Relaxed surfaces of FeV2S4 (C2/m)

Miller indices refer to the conventional cell with roughly a = 12.2 Å, b = 3.2 Å, c = 5.8 Å, beta = 115.9°. A slab's termination, or an adsorbate's site, needn't be the most stable one. Unless it was free, the lattice is the bulk crystal's, which may come from another functional.

A (20-1) slab (2 Fe, 8 S and 4 V atoms, net moment 0.3 μB), relaxed in RPBE:
14
Lattice="3.3515 0 0 1.6758 6.538 0 0 0 22.9565" pbc="T T F"
S 3.352 5.622 7.183
S 3.352 2.344 7.657
V 1.676 4.051 7.856
Fe 3.352 0.127 8.743
V 3.352 2.715 10.058
S 1.676 4.439 10.055
S 1.676 0.938 10.378
S 3.352 2.754 12.578
V 1.676 0.977 12.899
S 1.676 5.791 12.902
Fe 1.676 3.565 14.213
V 1.676 6.178 15.1
S 1.676 1.348 15.3
S 3.352 4.608 15.773

A (20-1) slab with H added as an adsorbate (4 Fe, 1 H, 16 S and 8 V atoms, net moment 0.5 μB), relaxed in RPBE with the first 14 atoms held:
29
Lattice="6.703 0 0 1.6758 6.538 0 0 0 22.9565" pbc="T T F"
S 3.352 5.622 5.933
S 6.703 5.622 5.933
S 3.352 2.344 6.407
S 6.703 2.344 6.407
V 1.676 4.051 6.606
V 5.027 4.051 6.606
Fe 3.352 0.127 7.493
Fe 6.703 0.127 7.493
V 3.352 2.715 8.808
V 6.703 2.715 8.808
S 1.676 4.439 8.805
S 5.027 4.439 8.805
S 1.676 0.938 9.128
S 5.027 0.938 9.128
S 3.382 2.731 11.282
S 6.685 2.781 11.31
V 1.644 1.068 11.606
V 5.09 0.986 11.662
S 5.012 5.833 11.721
S 1.733 5.806 11.77
Fe 2.138 3.712 13.025
Fe 4.704 3.671 12.99
V 4.971 6.328 13.9
V 1.826 6.352 13.961
S 5.04 1.411 14.087
S 1.749 1.537 14.073
S 6.749 4.659 14.437
S 3.413 4.739 14.795
H 6.711 4.293 15.743

A (20-1) slab with H added as an adsorbate (4 Fe, 1 H, 16 S and 8 V atoms, net moment 4 μB), relaxed in RPBE with the first 14 atoms held:
29
Lattice="6.703 0 0 1.6758 6.538 0 0 0 22.9565" pbc="T T F"
S 3.352 5.622 5.933
S 6.703 5.622 5.933
S 3.352 2.344 6.407
S 6.703 2.344 6.407
V 1.676 4.051 6.606
V 5.027 4.051 6.606
Fe 3.352 0.127 7.493
Fe 6.703 0.127 7.493
V 3.352 2.715 8.808
V 6.703 2.715 8.808
S 1.676 4.439 8.805
S 5.027 4.439 8.805
S 1.676 0.938 9.128
S 5.027 0.938 9.128
S 3.359 2.696 11.288
S 6.684 2.779 11.325
S 1.713 5.789 11.626
S 5.048 5.883 11.635
V 5.164 0.944 11.744
V 1.583 0.998 11.714
Fe 4.773 3.69 12.902
Fe 1.98 3.698 12.958
V 5.177 6.316 13.816
V 8.213 6.368 13.903
S 1.711 1.418 14.03
S 4.999 1.546 14.038
S 6.705 4.664 14.473
S 3.413 4.791 14.509
H 6.65 0.076 15.543

A (20-1) slab (4 Fe, 16 S and 8 V atoms, net moment 0.7 μB), relaxed in RPBE with the first 14 atoms held:
28
Lattice="6.703 0 0 1.6758 6.538 0 0 0 22.9565" pbc="T T F"
S 3.352 5.622 5.933
S 6.703 5.622 5.933
S 3.352 2.344 6.407
S 6.703 2.344 6.407
V 1.676 4.051 6.606
V 5.027 4.051 6.606
Fe 3.352 0.127 7.493
Fe 6.703 0.127 7.493
V 3.352 2.715 8.808
V 6.703 2.715 8.808
S 1.676 4.439 8.805
S 5.027 4.439 8.805
S 1.676 0.938 9.128
S 5.027 0.938 9.128
S 3.346 2.762 11.31
S 6.697 2.779 11.339
V 5.032 0.993 11.643
S 5.014 5.809 11.649
V 1.662 1.002 11.66
S 1.681 5.811 11.658
Fe 1.807 3.588 12.979
Fe 4.895 3.58 12.959
V 5.049 6.197 13.844
V 1.657 6.209 13.858
S 5.017 1.378 14.046
S 1.688 1.358 14.053
S 3.354 4.646 14.544
S 6.709 4.622 14.51

A (20-1) slab (4 Fe, 16 S and 8 V atoms, net moment 5.2 μB), relaxed in RPBE with the first 14 atoms held:
28
Lattice="6.703 0 0 1.6758 6.538 0 0 0 22.9565" pbc="T T F"
S 3.352 5.622 5.933
S 6.703 5.622 5.933
S 3.352 2.344 6.407
S 6.703 2.344 6.407
V 1.676 4.051 6.606
V 5.027 4.051 6.606
Fe 3.352 0.127 7.493
Fe 6.703 0.127 7.493
V 3.352 2.715 8.808
V 6.703 2.715 8.808
S 1.676 4.439 8.805
S 5.027 4.439 8.805
S 1.676 0.938 9.128
S 5.027 0.938 9.128
S 6.708 2.747 11.262
S 3.355 2.802 11.314
V 1.738 0.987 11.735
V 5.001 1.043 11.692
S 5.052 5.832 11.681
S 1.69 5.86 11.666
Fe 1.334 3.794 12.921
Fe 5.381 3.73 12.973
V 1.855 6.404 13.838
V 4.853 6.454 13.835
S 5.058 1.485 14.039
S 1.649 1.653 14.033
S 3.38 4.788 14.528
S 6.699 4.928 14.575

A (20-1) slab with Cl added as an adsorbate (1 Cl, 4 Fe, 16 S and 8 V atoms, net moment 1.4 μB), relaxed in RPBE with the first 14 atoms held:
29
Lattice="6.703 0 0 1.6758 6.538 0 0 0 22.9565" pbc="T T F"
S 3.352 5.622 5.933
S 6.703 5.622 5.933
S 3.352 2.344 6.407
S 6.703 2.344 6.407
V 1.676 4.051 6.606
V 5.027 4.051 6.606
Fe 3.352 0.127 7.493
Fe 6.703 0.127 7.493
V 3.352 2.715 8.808
V 6.703 2.715 8.808
S 1.676 4.439 8.805
S 5.027 4.439 8.805
S 1.676 0.938 9.128
S 5.027 0.938 9.128
S 6.7 2.732 11.287
S 3.348 2.772 11.304
S 1.666 5.877 11.627
V 1.768 0.976 11.673
V 4.952 1.003 11.704
S 5.059 5.825 11.833
Fe 1.503 3.606 12.937
Fe 5.234 3.708 13.011
V 1.725 6.227 13.825
S 1.626 1.454 14.001
S 5.117 1.464 14.02
V 5.037 6.396 14.238
S 3.304 4.575 14.384
S 6.807 4.647 14.53
Cl 3.318 0.043 16.488
